Relaxed structures: Pm-3m Ca3SnO(100) on Cmcm SnSe(010)

4 cells of Ca3SnO(100) on 5 of SnSe(010), with [010] along [10-2]; the film is strained by −1.1% and −1.7% in the plane and +1.1% along its normal. The learned potential PET-MAD placed the film on the substrate, for up to three pairs of terminations. DFT then relaxed up to 6 Å on each side of the interface, with the rest of the substrate held and the rest of the film rigid, and the same atoms of each slab alone.

The interface (60 Ca, 20 O, 40 Se and 60 Sn atoms), relaxed in r2SCAN+rVV10:
180
Lattice="-8.4568 4.2553 0 -4.2284 -8.5105 0 0 0 60.48" pbc="T T F"
Sn -11.764 -4.422 6.597
Sn -7.536 -4.422 6.597
Sn -3.308 -4.422 6.597
Sn -7.536 -0.167 6.597
Sn -3.308 -0.167 6.597
Se -5.265 -6.454 6.843
Se -9.493 -2.199 6.843
Se -5.265 -2.199 6.843
Se -9.493 2.057 6.843
Se -5.265 2.057 6.843
Se -11.612 -4.332 9.297
Se -7.384 -4.332 9.297
Se -3.156 -4.332 9.297
Se -7.384 -0.076 9.297
Se -3.156 -0.076 9.297
Sn -5.438 -6.571 9.545
Sn -9.666 -2.316 9.545
Sn -5.438 -2.316 9.545
Sn -1.209 -2.316 9.545
Sn -5.438 1.939 9.545
Sn -7.4 -6.383 12.534
Sn -3.171 -6.383 12.534
Sn -7.4 -2.128 12.534
Sn -3.171 -2.128 12.534
Sn -7.4 2.128 12.534
Se -9.514 -4.255 12.78
Se -5.285 -4.255 12.78
Se -9.514 0 12.78
Se -5.285 0 12.78
Se -1.057 0 12.78
Se -7.4 -6.383 15.239
Se -3.171 -6.383 15.239
Se -7.4 -2.128 15.239
Se -3.171 -2.128 15.239
Se -7.4 2.128 15.239
Sn -9.514 -4.255 15.486
Sn -5.285 -4.255 15.486
Sn -9.514 0 15.486
Sn -5.285 0 15.486
Sn -1.057 0 15.486
Sn -11.628 -4.255 18.402
Sn -7.4 -4.255 18.402
Sn -3.171 -4.255 18.402
Sn -7.4 0 18.402
Sn -3.171 0 18.402
Se -5.285 -6.383 18.648
Se -9.514 -2.128 18.648
Se -5.285 -2.128 18.648
Se -1.057 -2.128 18.648
Se -5.286 2.128 18.648
Se -11.628 -4.255 21.108
Se -7.4 -4.255 21.108
Se -3.171 -4.255 21.108
Se -7.4 0 21.108
Se -3.171 0 21.108
Sn -5.285 -6.383 21.354
Sn -9.514 -2.128 21.354
Sn -5.285 -2.128 21.354
Sn -1.057 -2.128 21.354
Sn -5.286 2.128 21.354
Sn -7.383 -5.855 24.199
Sn -7.4 2.68 24.157
Sn -7.474 -1.768 24.308
Sn -3.127 -1.714 24.289
Sn -3.123 -6.02 24.378
Se -9.52 -4.061 24.36
Se -5.302 0.169 24.417
Se -5.263 -4.056 24.612
Se -9.549 0.165 24.675
Se -1.085 0.185 24.679
Se -7.455 -6.231 27.045
Sn -5.336 0.414 27.004
Se -7.468 2.305 27.031
Se -7.341 -2.028 27.096
Se -3.196 -6.203 27.19
Se -3.188 -1.981 27.233
Sn -5.096 -4.014 27.307
Sn -9.528 0.423 27.361
Sn -0.999 0.361 27.431
Sn -9.421 -3.991 27.464
O -8.979 -4.099 29.619
Ca -5.047 -1.14 29.743
Ca -7.047 -5.171 29.774
Ca -8.5 -1.636 29.764
Ca -6.435 2.117 29.801
O -6.907 -0.054 29.973
Sn -3.717 1.06 31.915
Ca -4.596 -6.492 32.036
Ca -9.232 -4.125 31.99
Sn -5.83 -3.232 32.047
Ca -2.495 -2.231 32.032
Ca -7.037 0.026 32.19
Sn -7.981 3.186 32.315
Sn -10.104 -1.047 32.371
Ca -6.91 -5.34 34.38
Ca -4.77 -1.073 34.441
O -4.804 -6.395 34.513
O -9.011 -4.271 34.538
Ca -3.759 -4.258 34.514
Ca -7.945 -2.165 34.543
O -2.684 -2.125 34.518
Ca -1.632 0.001 34.499
Ca -5.822 2.125 34.519
Ca -11.135 -3.202 34.593
O -6.88 -0.019 34.581
Ca -9.025 1.06 34.607
Ca -4.788 -6.393 36.932
Ca -9.017 -4.266 36.932
Sn -5.845 -3.202 36.932
Ca -2.674 -2.138 36.932
Sn -10.074 -1.074 36.932
Ca -6.902 -0.011 36.932
Sn -3.731 1.053 36.932
Sn -7.96 3.181 36.932
O -4.788 -6.393 39.362
Ca -6.902 -5.33 39.362
O -9.017 -4.266 39.362
Ca -3.731 -4.266 39.362
Ca -11.131 -3.202 39.362
Ca -7.96 -2.138 39.362
O -2.674 -2.138 39.362
Ca -4.788 -1.074 39.362
O -6.902 -0.011 39.362
Ca -1.617 -0.011 39.362
Ca -9.017 1.053 39.362
Ca -5.845 2.117 39.362
Ca -4.788 -6.393 41.792
Ca -9.017 -4.266 41.792
Sn -5.845 -3.202 41.792
Ca -2.674 -2.138 41.792
Sn -10.074 -1.074 41.792
Ca -6.902 -0.011 41.792
Sn -3.731 1.053 41.792
Sn -7.96 3.181 41.792
O -4.788 -6.393 44.222
Ca -6.902 -5.33 44.222
O -9.017 -4.266 44.222
Ca -3.731 -4.266 44.222
Ca -11.131 -3.202 44.222
Ca -7.96 -2.138 44.222
O -2.674 -2.138 44.222
Ca -4.788 -1.074 44.222
O -6.902 -0.011 44.222
Ca -1.617 -0.011 44.222
Ca -9.017 1.053 44.222
Ca -5.845 2.117 44.222
Ca -4.788 -6.393 46.653
Ca -9.017 -4.266 46.653
Sn -5.845 -3.202 46.653
Ca -2.674 -2.138 46.653
Sn -10.074 -1.074 46.653
Ca -6.902 -0.011 46.653
Sn -3.731 1.053 46.653
Sn -7.96 3.181 46.653
O -4.77 -6.402 49.033
Ca -6.903 -5.329 48.981
O -2.656 -2.146 49.033
Ca -4.789 -1.074 48.981
O -9.037 -4.257 49.103
Ca -3.718 -4.271 49.063
Ca -7.974 -2.133 49.094
O -6.923 -0.002 49.103
Ca -1.604 -0.016 49.063
Ca -5.859 2.123 49.094
Ca -11.134 -3.2 49.18
Ca -9.02 1.055 49.18
Sn -5.865 -3.197 51.305
Sn -3.751 1.059 51.305
Ca -5.008 -6.282 51.497
Ca -8.811 -4.377 51.542
Ca -2.894 -2.027 51.497
Ca -6.697 -0.122 51.542
Sn -10.069 -1.069 51.655
Sn -7.955 3.187 51.655
O -4.753 -6.412 53.804
Ca -4.181 -4.044 53.793
Ca -11.323 -3.097 53.776
O -2.639 -2.157 53.804
Ca -2.066 0.211 53.793
Ca -9.208 1.158 53.776

The strained slab of Pm-3m Ca3SnO(100) alone (60 Ca, 20 O and 20 Sn atoms), relaxed in r2SCAN+rVV10:
100
Lattice="-8.4568 4.2553 0 -4.2284 -8.5105 0 0 0 38.4" pbc="T T F"
O -8.968 -4.291 7.211
Ca -8.381 -1.922 7.248
O -6.854 -0.036 7.211
Ca -6.268 2.332 7.248
Ca -7.081 -5.228 7.297
Ca -4.967 -0.973 7.297
Sn -5.811 -3.21 9.376
Sn -3.697 1.045 9.376
Ca -4.561 -6.513 9.467
Ca -9.229 -4.154 9.505
Ca -2.447 -2.258 9.467
Ca -7.114 0.101 9.506
Sn -10.087 -1.068 9.709
Sn -7.973 3.187 9.709
Ca -6.887 -5.335 11.819
Ca -4.772 -1.079 11.82
O -4.789 -6.393 11.911
Ca -3.721 -4.271 11.911
Ca -7.942 -2.144 11.936
O -2.675 -2.138 11.911
Ca -1.606 -0.016 11.911
Ca -5.829 2.112 11.936
O -8.987 -4.277 11.956
Ca -11.12 -3.205 12.014
O -6.873 -0.022 11.956
Ca -9.007 1.05 12.014
Ca -4.774 -6.399 14.339
Ca -9.002 -4.271 14.339
Sn -5.831 -3.207 14.339
Ca -2.659 -2.143 14.339
Sn -10.059 -1.08 14.339
Ca -6.888 -0.016 14.339
Sn -3.716 1.048 14.339
Sn -7.945 3.176 14.339
O -4.774 -6.399 16.769
Ca -6.888 -5.335 16.769
O -9.002 -4.271 16.769
Ca -3.716 -4.271 16.769
Ca -11.116 -3.207 16.769
Ca -7.945 -2.143 16.769
O -2.659 -2.143 16.769
Ca -4.774 -1.08 16.769
O -6.888 -0.016 16.769
Ca -1.602 -0.016 16.769
Ca -9.002 1.048 16.769
Ca -5.831 2.112 16.769
Ca -4.774 -6.399 19.2
Ca -9.002 -4.271 19.2
Sn -5.831 -3.207 19.2
Ca -2.659 -2.143 19.2
Sn -10.059 -1.08 19.2
Ca -6.888 -0.016 19.2
Sn -3.716 1.048 19.2
Sn -7.945 3.176 19.2
O -4.774 -6.399 21.63
Ca -6.888 -5.335 21.63
O -9.002 -4.271 21.63
Ca -3.716 -4.271 21.63
Ca -11.116 -3.207 21.63
Ca -7.945 -2.143 21.63
O -2.659 -2.143 21.63
Ca -4.774 -1.08 21.63
O -6.888 -0.016 21.63
Ca -1.602 -0.016 21.63
Ca -9.002 1.048 21.63
Ca -5.831 2.112 21.63
Ca -4.774 -6.399 24.06
Ca -9.002 -4.271 24.06
Sn -5.831 -3.207 24.06
Ca -2.659 -2.143 24.06
Sn -10.059 -1.08 24.06
Ca -6.888 -0.016 24.06
Sn -3.716 1.048 24.06
Sn -7.945 3.176 24.06
O -4.755 -6.407 26.441
Ca -6.889 -5.335 26.388
O -2.641 -2.152 26.441
Ca -4.774 -1.079 26.388
O -9.022 -4.262 26.51
Ca -3.703 -4.276 26.47
Ca -7.959 -2.138 26.502
O -6.908 -0.007 26.51
Ca -1.589 -0.021 26.47
Ca -5.845 2.118 26.502
Ca -11.119 -3.205 26.587
Ca -9.005 1.05 26.587
Sn -5.85 -3.202 28.713
Sn -3.736 1.053 28.713
Ca -4.993 -6.287 28.904
Ca -8.796 -4.382 28.949
Ca -2.879 -2.032 28.904
Ca -6.682 -0.127 28.949
Sn -10.054 -1.074 29.062
Sn -7.94 3.181 29.062
O -4.738 -6.418 31.212
Ca -4.166 -4.05 31.2
Ca -11.308 -3.102 31.183
O -2.624 -2.162 31.212
Ca -2.051 0.206 31.2
Ca -9.194 1.153 31.183
